Relaxed structures: amorphous Al42Zr37Hf21 oxide

A learned potential made each cell by melting and quenching, and DFT then relaxed it at 0 K.

A cell of the glass, with its volume free (Al16Hf8O66Zr13), relaxed in r2SCAN+rVV10:
103
Lattice="10.7335 0 0 0 10.7335 0 0 0 10.7335" pbc="T T T"
Zr 5.869 3.799 0.058
Al 3.897 9.973 0.133
Al 1.148 10.662 0.073
O 6.951 1.961 0.156
Hf 2.692 2.737 0.162
O 2.282 9.268 0.231
O 1.586 4.447 0.497
O 3.018 0.753 0.886
O 9.538 3.248 1.037
O 6.001 5.78 1.115
O 8.939 5.726 1.217
O 8.298 0.018 1.291
O 4.356 3.273 1.289
O 3.905 7.185 1.304
Al 9.135 7.461 1.303
O 5.225 9.954 1.365
Hf 1.86 7.673 1.479
O 0.486 0.121 1.702
O 10.628 8.19 1.878
Zr 8.065 1.997 1.95
O 1.603 2.533 2.005
O 6.984 3.769 2.162
Zr 0.472 4.158 2.233
O 1.563 5.887 2.535
Al 7.918 5.192 2.642
Al 5.092 6.437 2.601
O 8.212 8.265 2.582
Zr 9.645 9.909 2.615
O 6.125 1.456 2.743
Hf 2.213 0.71 2.855
O 2.193 9.181 2.923
Al 5.454 10.598 2.977
Zr 5.06 3.169 3.327
O 9.202 1.143 3.423
O 4.196 5.103 3.387
O 6.844 6.25 3.508
O 9.38 4.707 3.557
O 5.055 7.92 3.689
Al 6.94 8.019 3.876
O 3.942 10.685 3.858
O 3.344 2.417 3.995
Al 2.554 5.373 4.049
O 6.616 9.859 4.04
O 1.137 4.16 4.276
O 1.046 1.261 4.427
O 2.451 7.013 4.617
Zr 3.32 8.82 4.587
O 9.902 9.653 4.579
O 6.24 3.102 4.941
Hf 9.973 0.876 5.33
Hf 9.99 4.679 5.518
Zr 2.079 2.75 5.613
O 9.232 2.765 5.567
O 7.693 8.307 5.608
O 10.721 6.585 5.775
O 1.699 9.359 5.847
Al 6.848 9.932 5.767
O 2.949 4.873 5.962
O 7.896 0.586 6.082
Zr 9.705 8.301 6.207
Zr 7.349 2.97 6.478
Hf 2.019 6.86 6.629
O 3.754 7.922 6.664
O 0.618 3.902 6.792
O 8.375 4.895 6.817
O 0.929 1.413 6.914
O 3.652 2.475 6.924
O 5.517 10.043 6.926
O 9.873 10.284 7.056
O 5.939 4.331 7.432
Zr 1.241 10.19 7.638
O 0.855 8.077 7.799
Al 4.318 9.064 7.838
Al 8.332 0.521 7.877
O 6.687 1.637 7.913
Zr 3.869 4.376 7.926
O 9.148 7.792 8.041
O 3.21 10.498 7.984
Hf 4.761 1.212 8.087
Al 7.203 5.38 8.117
O 9.232 1.948 8.321
O 2.472 5.953 8.356
Zr 0.276 2.758 8.487
O 6.67 6.958 8.646
O 7.739 10.006 8.945
O 2.171 3.675 9.036
Al 7.851 8.194 9.227
O 4.456 2.743 9.443
O 10.422 4.625 9.394
Al 10.627 8.046 9.351
O 4.254 8.54 9.511
O 0.272 9.81 9.504
O 4.765 5.231 9.624
O 7.621 4.56 9.683
Al 1.375 5.331 9.689
O 4.986 0.19 9.783
O 1.226 1.481 9.884
O 0.946 6.944 10.38
Hf 5.266 7.037 10.398
O 9.179 7.936 10.396
Al 9.122 4.532 10.583
O 6.74 8.438 10.67
Zr 6.76 10.533 10.726

A cell of the glass, with its volume free (Al14Hf7O63Zr14), relaxed in r2SCAN+rVV10:
98
Lattice="10.5064 0 0 0 10.5064 0 0 0 10.5064" pbc="T T T"
O 0.807 9.958 0.088
Al 2.703 6.318 0.154
O 1.493 7.66 0.182
Zr 7.016 10.5 0.441
O 3.982 4.928 0.459
O 1.295 5.118 0.71
O 0.019 2.788 0.936
O 6.623 6.684 0.887
O 9.558 7.579 0.929
O 3.577 9.579 1.383
O 3.198 2.725 1.725
O 9.465 5.095 1.718
O 5.815 3.851 1.889
O 5.985 0.908 2.015
O 2.93 6.47 1.999
O 7.475 9.173 1.992
Hf 0.664 6.814 2.156
Zr 3.881 0.835 2.306
Zr 8.014 6.965 2.301
Al 9.78 3.486 2.388
Zr 3.981 4.576 2.541
O 8.432 2.4 2.662
O 1.576 8.544 2.996
Zr 3.601 8.054 3.118
Hf 6.541 2.551 3.322
O 9.683 7.188 3.518
O 10.135 0.267 3.63
O 4.731 9.65 3.616
O 2.4 0.663 3.759
O 7.889 5.348 3.801
Zr 6.654 9.583 3.829
O 4.747 1.795 3.902
O 1.122 5.777 3.905
O 4.598 6.015 3.874
O 6.68 7.536 3.89
Al 1.057 9.942 4.03
O 10.216 3.352 4.085
Al 9.31 1.666 4.173
O 2.967 3.892 4.291
O 7.507 0.957 4.505
Al 6.33 5.831 4.59
O 5.977 3.897 4.731
Zr 9.718 5.441 4.844
O 3.168 7.777 5.01
Hf 3.165 2.062 5.106
Hf 2.585 5.737 5.308
O 1.306 9.543 5.753
O 6.768 9.494 5.94
O 9.334 1.608 5.976
Al 8.071 0.318 6.206
O 9.152 6.693 6.349
O 1.003 4.822 6.415
O 6.423 5.704 6.366
O 3.929 0.028 6.486
Al 5.467 3.97 6.469
O 8.982 4.177 6.461
Al 2.865 8.877 6.491
O 1.868 2.095 6.64
O 4.488 2.465 6.622
O 3.984 5.028 6.619
O 9.246 9.571 6.614
O 2.129 7.043 7.042
Zr 10.474 2.837 7.121
O 4.506 8.171 7.234
Al 0.442 9.803 7.325
Al 8.967 8.053 7.411
Hf 5.585 9.815 7.58
O 7.117 0.805 7.657
Zr 7.91 5.349 7.736
O 6.571 3.604 7.882
Al 1.094 5.853 7.881
O 0.17 0.869 8.067
Zr 3.33 1.471 8.095
Zr 4.072 6.445 8.087
O 2.151 9.597 8.083
O 7.769 7.338 8.463
O 10.321 8.443 8.491
Al 7.434 2.228 8.604
O 10.061 5.685 8.697
O 9.104 2.73 8.871
O 2.437 5.479 9.012
O 5.755 5.866 9.028
O 4.388 0.071 9.119
O 0.887 3.327 9.056
O 4.128 3.085 9.241
O 6.351 9.094 9.599
Al 6.567 7.327 9.79
O 7.849 4.702 9.889
O 3.796 7.587 9.851
Zr 0.05 1.246 10.007
O 2.276 1.351 9.986
Hf 2.758 9.405 10.037
O 6.625 2.081 10.163
Zr 5.851 4.059 10.24
Hf 9.84 4.431 10.222
Al 10.455 8.46 10.243
O 8.822 0.225 10.349
Zr 2.461 3.454 10.396

A cell of the glass, with its volume free (Al14Hf8O63Zr13), relaxed in r2SCAN+rVV10:
98
Lattice="10.3731 0 0 0 10.3731 0 0 0 10.3731" pbc="T T T"
Zr 0.6 9.191 0.132
Al 3.687 9.571 0.518
Al 8.721 0.798 0.569
O 5.075 8.379 0.628
O 0.677 5.246 0.738
Al 6.787 4.745 0.911
Zr 4.401 6.55 0.972
Al 4.64 2.122 1.135
Zr 9.596 3.801 1.096
Al 8.089 7.989 1.075
O 4.982 0.35 1.172
O 7.542 9.772 1.199
O 7.172 6.49 1.359
O 9.852 8.023 1.463
O 10.247 0.3 1.562
Al 1.62 1.194 1.606
O 5.945 3.213 1.586
O 2.322 9.871 1.735
O 8.574 1.983 2.002
O 3.078 2.231 1.98
O 2.738 7.228 2.068
O 7.902 4.43 2.357
Hf 1.318 5.926 2.606
O 5.065 5.654 2.71
O 0.775 2.192 2.925
Hf 6.21 9.757 2.88
O 10.168 4.649 2.954
O 7.529 8.129 3.121
Al 9.69 0.945 3.244
O 5.763 1.284 3.338
Hf 7.112 2.737 3.28
O 2.437 4.545 3.488
Zr 7.157 6.138 3.453
O 4.453 8.833 3.463
Hf 2.425 8.919 3.522
Al 2.533 2.648 3.682
O 8.245 10.332 3.878
O 0.981 7.429 3.972
O 2.829 0.748 4.227
O 0.449 10.057 4.202
Zr 9.324 8.438 4.38
O 8.887 2.202 4.487
O 6.542 4.292 4.502
O 4.08 3.058 4.567
Zr 10.266 3.672 4.637
Hf 4.424 5.067 4.619
O 8.852 6.389 4.553
O 5.888 6.693 4.987
Hf 4.641 1.22 5.178
O 3.284 6.621 5.162
O 5.858 9.912 5.228
O 1.445 2.643 5.435
O 2.524 8.915 5.604
Zr 4.766 8.154 5.669
O 6.441 2.062 5.827
O 0.866 5.226 5.852
Al 1.669 7.076 5.916
O 8.145 8.777 5.933
Hf 1.498 0.402 6.065
Zr 7.844 0.47 6.108
O 8.925 4.279 6.057
Al 9.494 5.985 6.251
O 10.33 7.632 6.292
Zr 6.989 3.89 6.572
O 9.851 0.251 6.725
O 5.099 4.797 6.696
O 3.484 1.056 6.751
Al 1.344 3.705 7.113
O 8.254 6.41 7.45
O 8.409 2.144 7.644
O 2.216 7.084 7.643
O 4.614 8.23 7.591
O 0.997 2.005 7.758
O 2.934 3.557 7.811
O 7.161 9.974 7.846
Zr 8.702 8.258 7.942
O 1.839 9.94 7.925
Al 9.865 1.266 8.321
O 0.448 4.697 8.285
Al 3.017 8.639 8.261
O 6.362 3.479 8.442
Zr 2.883 1.494 8.681
Hf 4.528 4.386 8.696
Al 7.781 2.734 9.222
Zr 1.295 6.131 9.229
O 10.342 7.706 9.205
O 4.158 10.182 9.225
O 9.515 10.215 9.438
O 7.583 8.184 9.688
Zr 6.283 9.836 9.671
O 4.204 2.625 9.839
O 3.195 5.632 9.88
O 7.176 1.289 10.032
O 9.559 2.255 9.985
O 2.516 8.381 10.012
O 1.72 0.943 10.237
O 8.094 4.221 10.213
O 5.548 5.304 10.203

A cell of the glass, with its volume free (Al16Hf7O66Zr14), relaxed in r2SCAN+rVV10:
103
Lattice="10.5986 0 0 0 10.5986 0 0 0 10.5986" pbc="T T T"
O 10.213 5.238 0.227
Al 1.977 9.664 0.214
O 3.458 8.579 0.304
Zr 9.651 9.132 0.285
O 7.426 5.799 0.434
O 5.139 6.22 0.523
O 2.968 0.283 1.115
Zr 1.468 1.794 1.2
O 9.986 2.361 1.236
O 5.563 2.934 1.196
Hf 8.185 1.345 1.256
O 6.356 8.499 1.341
O 6.112 0.566 1.535
O 1.467 6.728 1.548
Zr 3.48 6.783 1.493
O 0.757 9.12 1.604
Hf 6.175 4.785 1.733
Hf 4.663 9.735 1.7
O 9.228 7.7 1.898
O 9.094 10.299 2.035
Zr 10.054 4.286 2.066
O 1.472 3.652 2.249
O 8.1 4.386 2.513
Al 0.296 7.509 2.627
O 3.985 5.14 2.68
O 4.114 8.193 2.917
Zr 7.493 7.873 2.999
O 7.679 1.967 3.072
O 3.49 2.238 3.146
Al 10.477 10.127 3.13
O 1.119 0.766 3.15
Hf 5.581 1.76 3.152
O 6.312 6.274 3.206
Al 2.884 3.865 3.263
O 10.596 5.904 3.386
O 4.34 0.075 3.564
O 5.836 3.765 3.679
Al 2.69 0.788 4.036
O 0.398 8.649 4.04
O 6.407 9.404 4.011
O 10.008 3.421 4.157
Zr 7.77 3.42 4.602
Hf 4.948 5.54 4.625
O 9.444 0.181 4.652
Al 10.241 5.071 4.844
O 8.394 8.067 4.797
O 3.302 6.886 4.947
O 3.201 4.274 4.993
Zr 4.448 8.827 4.987
O 2.633 9.797 5.027
O 6.456 1.499 5.126
O 1.94 1.882 5.304
O 8.575 5.321 5.269
Zr 7.696 9.958 5.468
O 5.744 7.236 5.551
Al 1.133 9.093 5.589
Zr 10.531 1.555 5.712
O 6.238 4.729 5.964
O 0.748 5.181 6.142
O 8.88 2.642 6.206
Al 2.915 3.003 6.223
Zr 7.524 6.612 6.424
O 5.188 10.209 6.647
O 0.612 10.413 6.599
Zr 2.585 6.425 6.731
Al 5.815 1.407 6.831
O 1.013 7.831 6.8
O 4.327 2.327 6.857
O 7.539 8.617 7.042
O 3.634 8.128 7.178
O 7.634 0.537 7.341
O 4.018 5.174 7.515
O 6.674 2.823 7.635
O 1.861 3.355 7.607
Al 5.692 4.327 7.704
Al 0.454 4.441 7.707
O 9.292 6.694 7.75
O 10.395 1.605 7.948
Al 10.486 7.896 8.142
Hf 8.51 2.295 8.248
O 6.92 5.616 8.257
O 9.492 4.094 8.447
Zr 4.173 9.584 8.412
Al 0.565 0.091 8.472
O 1.373 5.629 8.635
O 9.806 9.462 8.583
Zr 7.334 9.642 8.767
O 2.245 9.998 8.925
O 5.5 0.638 9.185
Hf 3.056 4.098 9.2
O 5.001 3.636 9.316
O 5.677 8.473 9.27
Zr 8.625 5.739 9.453
O 0.448 7.728 9.853
O 8.096 7.903 9.88
Al 5.781 2.233 10.095
O 7.588 2.465 10.138
O 2.325 2.633 10.275
O 8.29 10.597 10.262
O 0.527 0.204 10.415
Al 1.112 6.155 10.433
O 2.76 5.454 10.597
Al 6.413 7.353 10.555
